Relaxed structures from a DFT study of AlFI2 adsorbed on Al-terminated γ-TiAl(110)

They can include metastable forms and reference structures, such as a clean host or a free molecule. Learned potentials proposed many of the starting structures, and made any amorphous part.

A slab (Al49FI2Ti36), relaxed in rev-vdW-DF2 with the first 48 atoms held:
88
Lattice="12.1905 0 0 -4.0635 11.2331 0 0 0 25" pbc="T T F"
Al 0 1.404 6
Al 4.064 1.404 6
Al 8.127 1.404 6
Al 0 4.212 6
Al 4.064 4.212 6
Al 8.127 4.212 6
Al 0 7.021 6
Al 4.064 7.021 6
Al 8.127 7.021 6
Al 0 9.829 6
Al 4.064 9.829 6
Al 8.127 9.829 6
Ti 2.032 0 7.404
Ti 6.095 0 7.404
Ti 10.159 0 7.404
Ti 2.032 2.808 7.404
Ti 6.095 2.808 7.404
Ti 10.159 2.808 7.404
Ti -2.032 5.617 7.404
Ti 2.032 5.617 7.404
Ti 6.095 5.617 7.404
Ti -2.032 8.425 7.404
Ti 2.032 8.425 7.404
Ti 6.095 8.425 7.404
Al 0 1.404 8.808
Al 4.064 1.404 8.808
Al 8.127 1.404 8.808
Al 0 4.212 8.808
Al 4.064 4.212 8.808
Al 8.127 4.212 8.808
Al 0 7.021 8.808
Al 4.064 7.021 8.808
Al 8.127 7.021 8.808
Al 0 9.829 8.808
Al 4.064 9.829 8.808
Al 8.127 9.829 8.808
Ti 2.032 0 10.212
Ti 6.095 0 10.212
Ti 10.159 0 10.212
Ti 2.032 2.808 10.212
Ti 6.095 2.808 10.212
Ti 10.159 2.808 10.212
Ti -2.032 5.617 10.212
Ti 2.032 5.617 10.212
Ti 6.095 5.617 10.212
Ti -2.032 8.425 10.212
Ti 2.032 8.425 10.212
Ti 6.095 8.425 10.212
Al 0.001 1.404 11.635
Al 4.06 1.401 11.623
Al 8.13 1.409 11.633
Al 0.004 4.211 11.634
Al 4.067 4.222 11.64
Al 8.121 4.216 11.638
Al 0.003 7.027 11.637
Al 8.121 7.015 11.645
Al 0 9.827 11.635
Al 4.067 9.829 11.632
Al 8.124 9.825 11.635
Al 4.07 7.017 11.652
Ti 2.033 0 13.039
Ti 6.089 0.013 13.03
Ti 6.094 2.813 13.03
Ti -2.01 5.62 13.046
Ti 6.099 11.229 13.042
Ti 2.042 2.81 13.051
Ti 10.164 2.813 13.051
Ti 2.022 5.621 13.053
Ti 6.08 5.617 13.131
Ti -2.043 8.421 13.059
Ti 2.047 8.429 13.062
Ti 6.105 8.411 13.063
Al 4.059 1.391 14.342
Al 4.055 9.861 14.346
Al 0.005 1.406 14.359
Al 8.126 1.414 14.362
Al 0.01 4.213 14.376
Al 4.009 4.181 14.448
Al 8.152 4.205 14.357
Al 0.003 7.028 14.383
Al 0.001 9.829 14.36
Al 8.13 9.836 14.363
Al 8.195 7.023 14.486
Al 3.953 7.076 14.494
Al 5.96 5.777 15.806
F 4.613 6.983 16.252
I 4.753 3.86 17.275
I 7.91 6.72 17.368

A slab (Al49FI2Ti36), relaxed in rev-vdW-DF2 with the first 48 atoms held:
88
Lattice="12.1905 0 0 -4.0635 11.2331 0 0 0 25" pbc="T T F"
Al 0 1.404 6
Al 4.064 1.404 6
Al 8.127 1.404 6
Al 0 4.212 6
Al 4.064 4.212 6
Al 8.127 4.212 6
Al 0 7.021 6
Al 4.064 7.021 6
Al 8.127 7.021 6
Al 0 9.829 6
Al 4.064 9.829 6
Al 8.127 9.829 6
Ti 2.032 0 7.404
Ti 6.095 0 7.404
Ti 10.159 0 7.404
Ti 2.032 2.808 7.404
Ti 6.095 2.808 7.404
Ti 10.159 2.808 7.404
Ti -2.032 5.617 7.404
Ti 2.032 5.617 7.404
Ti 6.095 5.617 7.404
Ti -2.032 8.425 7.404
Ti 2.032 8.425 7.404
Ti 6.095 8.425 7.404
Al 0 1.404 8.808
Al 4.064 1.404 8.808
Al 8.127 1.404 8.808
Al 0 4.212 8.808
Al 4.064 4.212 8.808
Al 8.127 4.212 8.808
Al 0 7.021 8.808
Al 4.064 7.021 8.808
Al 8.127 7.021 8.808
Al 0 9.829 8.808
Al 4.064 9.829 8.808
Al 8.127 9.829 8.808
Ti 2.032 0 10.212
Ti 6.095 0 10.212
Ti 10.159 0 10.212
Ti 2.032 2.808 10.212
Ti 6.095 2.808 10.212
Ti 10.159 2.808 10.212
Ti -2.032 5.617 10.212
Ti 2.032 5.617 10.212
Ti 6.095 5.617 10.212
Ti -2.032 8.425 10.212
Ti 2.032 8.425 10.212
Ti 6.095 8.425 10.212
Al -0.001 1.408 11.623
Al 4.063 1.4 11.633
Al 8.129 1.403 11.635
Al -0.001 4.218 11.633
Al 4.062 4.214 11.636
Al 8.128 4.212 11.633
Al -0.005 7.028 11.645
Al 4.066 7.014 11.638
Al -0.007 9.824 11.639
Al 4.069 9.83 11.634
Al 8.13 9.821 11.639
Al 8.134 7.024 11.652
Ti 2.034 2.802 13.035
Ti 6.084 2.799 13.039
Ti 10.166 2.817 13.037
Ti 2.056 8.422 13.049
Ti -2.034 11.23 13.031
Ti 10.171 0 13.051
Ti -2.019 5.632 13.059
Ti 2.018 5.623 13.059
Ti 6.109 5.61 13.066
Ti -2.05 8.425 13.132
Ti 6.087 8.42 13.052
Ti 2.036 11.227 13.051
Al -0.001 1.417 14.341
Al 8.12 4.181 14.345
Al 4.059 1.397 14.367
Al 8.133 1.401 14.355
Al 0.006 4.208 14.363
Al 4.057 4.209 14.363
Al 4.066 7.013 14.384
Al 0.024 9.834 14.356
Al 4.077 9.83 14.376
Al 8.075 9.864 14.448
Al 0.066 7.018 14.487
Al 8.018 6.965 14.494
Al -2.17 8.268 15.81
F 8.679 7.058 16.256
I -3.371 10.182 17.283
I -0.213 7.327 17.366

A slab (Al49FI2Ti36), relaxed in rev-vdW-DF2 with the first 48 atoms held:
88
Lattice="12.1905 0 0 -4.0635 11.2331 0 0 0 25" pbc="T T F"
Al 0 1.404 6
Al 4.064 1.404 6
Al 8.127 1.404 6
Al 0 4.212 6
Al 4.064 4.212 6
Al 8.127 4.212 6
Al 0 7.021 6
Al 4.064 7.021 6
Al 8.127 7.021 6
Al 0 9.829 6
Al 4.064 9.829 6
Al 8.127 9.829 6
Ti 2.032 0 7.404
Ti 6.095 0 7.404
Ti 10.159 0 7.404
Ti 2.032 2.808 7.404
Ti 6.095 2.808 7.404
Ti 10.159 2.808 7.404
Ti -2.032 5.617 7.404
Ti 2.032 5.617 7.404
Ti 6.095 5.617 7.404
Ti -2.032 8.425 7.404
Ti 2.032 8.425 7.404
Ti 6.095 8.425 7.404
Al 0 1.404 8.808
Al 4.064 1.404 8.808
Al 8.127 1.404 8.808
Al 0 4.212 8.808
Al 4.064 4.212 8.808
Al 8.127 4.212 8.808
Al 0 7.021 8.808
Al 4.064 7.021 8.808
Al 8.127 7.021 8.808
Al 0 9.829 8.808
Al 4.064 9.829 8.808
Al 8.127 9.829 8.808
Ti 2.032 0 10.212
Ti 6.095 0 10.212
Ti 10.159 0 10.212
Ti 2.032 2.808 10.212
Ti 6.095 2.808 10.212
Ti 10.159 2.808 10.212
Ti -2.032 5.617 10.212
Ti 2.032 5.617 10.212
Ti 6.095 5.617 10.212
Ti -2.032 8.425 10.212
Ti 2.032 8.425 10.212
Ti 6.095 8.425 10.212
Al -0.002 1.396 11.632
Al 4.064 1.408 11.635
Al 8.129 1.407 11.636
Al -0.001 4.205 11.621
Al 4.07 4.22 11.637
Al 8.121 4.22 11.637
Al 0.001 7.032 11.624
Al 0.003 9.833 11.633
Al 4.067 9.826 11.632
Al 8.122 9.824 11.633
Al 4.073 7.012 11.651
Al 8.116 7.012 11.652
Ti 6.098 0.013 13.043
Ti 2.017 2.804 13.042
Ti 6.097 2.82 13.043
Ti 10.171 2.804 13.042
Ti -1.99 5.621 13.023
Ti 1.99 5.62 13.025
Ti -2.034 8.427 13.047
Ti 2.039 8.428 13.044
Ti -2.03 11.231 13.041
Ti 6.092 11.217 13.042
Ti 6.09 8.403 13.084
Ti 6.095 5.623 13.171
Al 4.004 4.195 14.341
Al 8.187 4.195 14.341
Al -0.002 1.396 14.36
Al 4.057 1.409 14.364
Al 8.135 1.412 14.364
Al -0.001 4.212 14.37
Al 0.002 7.032 14.379
Al 0.005 9.831 14.364
Al 4.057 9.841 14.358
Al 8.13 9.837 14.355
Al 3.966 7.024 14.518
Al 8.223 7.024 14.517
Al 6.095 5.609 15.892
F 6.092 4.252 16.901
I 4.041 6.986 17.248
I 8.149 6.985 17.247

A slab (Al49FI2Ti36), relaxed in rev-vdW-DF2 with the first 48 atoms held:
88
Lattice="12.1905 0 0 -4.0635 11.2331 0 0 0 25" pbc="T T F"
Al 0 1.404 6
Al 4.064 1.404 6
Al 8.127 1.404 6
Al 0 4.212 6
Al 4.064 4.212 6
Al 8.127 4.212 6
Al 0 7.021 6
Al 4.064 7.021 6
Al 8.127 7.021 6
Al 0 9.829 6
Al 4.064 9.829 6
Al 8.127 9.829 6
Ti 2.032 0 7.404
Ti 6.095 0 7.404
Ti 10.159 0 7.404
Ti 2.032 2.808 7.404
Ti 6.095 2.808 7.404
Ti 10.159 2.808 7.404
Ti -2.032 5.617 7.404
Ti 2.032 5.617 7.404
Ti 6.095 5.617 7.404
Ti -2.032 8.425 7.404
Ti 2.032 8.425 7.404
Ti 6.095 8.425 7.404
Al 0 1.404 8.808
Al 4.064 1.404 8.808
Al 8.127 1.404 8.808
Al 0 4.212 8.808
Al 4.064 4.212 8.808
Al 8.127 4.212 8.808
Al 0 7.021 8.808
Al 4.064 7.021 8.808
Al 8.127 7.021 8.808
Al 0 9.829 8.808
Al 4.064 9.829 8.808
Al 8.127 9.829 8.808
Ti 2.032 0 10.212
Ti 6.095 0 10.212
Ti 10.159 0 10.212
Ti 2.032 2.808 10.212
Ti 6.095 2.808 10.212
Ti 10.159 2.808 10.212
Ti -2.032 5.617 10.212
Ti 2.032 5.617 10.212
Ti 6.095 5.617 10.212
Ti -2.032 8.425 10.212
Ti 2.032 8.425 10.212
Ti 6.095 8.425 10.212
Al -0.002 1.404 11.635
Al 4.064 1.408 11.633
Al 8.128 1.399 11.623
Al -0.005 4.21 11.634
Al 4.071 4.217 11.638
Al 8.124 4.219 11.639
Al -0.003 7.026 11.638
Al 4.069 7.013 11.646
Al 0.001 9.827 11.635
Al 4.065 9.822 11.633
Al 8.126 9.829 11.632
Al 8.12 7.016 11.651
Ti 2.043 0.008 13.038
Ti 6.091 0.004 13.035
Ti 6.098 2.809 13.031
Ti 2.007 5.617 13.049
Ti 6.089 11.222 13.037
Ti 2.027 2.813 13.051
Ti 10.146 2.805 13.051
Ti -2.024 5.619 13.052
Ti 6.115 5.614 13.132
Ti -2.046 8.429 13.065
Ti 2.044 8.415 13.059
Ti 6.083 8.407 13.06
Al 8.128 1.387 14.34
Al 8.133 9.858 14.344
Al -0.006 1.404 14.355
Al 4.068 1.409 14.367
Al -0.015 4.209 14.376
Al 4.04 4.204 14.355
Al -0.004 7.025 14.384
Al 0.005 9.829 14.363
Al 4.057 9.83 14.362
Al 8.179 4.173 14.451
Al 3.998 7.02 14.487
Al 8.238 7.074 14.494
Al 6.238 5.776 15.81
F 7.582 6.983 16.255
I 7.451 3.858 17.276
I 4.285 6.711 17.373

A slab (Al49FI2Ti36), relaxed in rev-vdW-DF2 with the first 48 atoms held:
88
Lattice="12.1905 0 0 -4.0635 11.2331 0 0 0 25" pbc="T T F"
Al 0 1.404 6
Al 4.064 1.404 6
Al 8.127 1.404 6
Al 0 4.212 6
Al 4.064 4.212 6
Al 8.127 4.212 6
Al 0 7.021 6
Al 4.064 7.021 6
Al 8.127 7.021 6
Al 0 9.829 6
Al 4.064 9.829 6
Al 8.127 9.829 6
Ti 2.032 0 7.404
Ti 6.095 0 7.404
Ti 10.159 0 7.404
Ti 2.032 2.808 7.404
Ti 6.095 2.808 7.404
Ti 10.159 2.808 7.404
Ti -2.032 5.617 7.404
Ti 2.032 5.617 7.404
Ti 6.095 5.617 7.404
Ti -2.032 8.425 7.404
Ti 2.032 8.425 7.404
Ti 6.095 8.425 7.404
Al 0 1.404 8.808
Al 4.064 1.404 8.808
Al 8.127 1.404 8.808
Al 0 4.212 8.808
Al 4.064 4.212 8.808
Al 8.127 4.212 8.808
Al 0 7.021 8.808
Al 4.064 7.021 8.808
Al 8.127 7.021 8.808
Al 0 9.829 8.808
Al 4.064 9.829 8.808
Al 8.127 9.829 8.808
Ti 2.032 0 10.212
Ti 6.095 0 10.212
Ti 10.159 0 10.212
Ti 2.032 2.808 10.212
Ti 6.095 2.808 10.212
Ti 10.159 2.808 10.212
Ti -2.032 5.617 10.212
Ti 2.032 5.617 10.212
Ti 6.095 5.617 10.212
Ti -2.032 8.425 10.212
Ti 2.032 8.425 10.212
Ti 6.095 8.425 10.212
Al 0 1.397 11.631
Al 4.064 1.41 11.636
Al 8.127 1.406 11.637
Al -0.001 4.207 11.622
Al 4.057 4.218 11.642
Al 8.128 4.216 11.633
Al -0.002 7.032 11.624
Al 4.068 7.01 11.627
Al 0 9.835 11.633
Al 4.065 9.831 11.625
Al 8.127 9.823 11.633
Al 8.129 7.015 11.651
Ti 2.037 0.001 13.043
Ti 6.101 0.019 13.048
Ti 2.016 2.801 13.048
Ti 6.082 2.826 13.046
Ti 10.182 2.809 13.039
Ti -1.984 5.629 13.039
Ti 1.986 5.613 13.032
Ti 2.019 8.429 13.017
Ti 6.113 8.403 13.04
Ti 6.087 11.225 13.041
Ti 6.086 5.607 13.079
Ti -2.036 8.429 13.071
Al 8.2 4.195 14.323
Al -0.005 1.394 14.361
Al 4.059 1.408 14.368
Al 8.135 1.427 14.362
Al 0.003 4.207 14.37
Al 3.99 4.195 14.392
Al 0.014 7.036 14.377
Al 3.981 6.976 14.416
Al 0.022 9.838 14.368
Al 8.117 9.842 14.361
Al 4.057 9.87 14.437
Al 8.244 7.051 14.502
Al 6.191 5.663 15.673
F 7.527 6.775 16.274
I 4.067 8.443 16.836
I 5.256 4.425 17.694
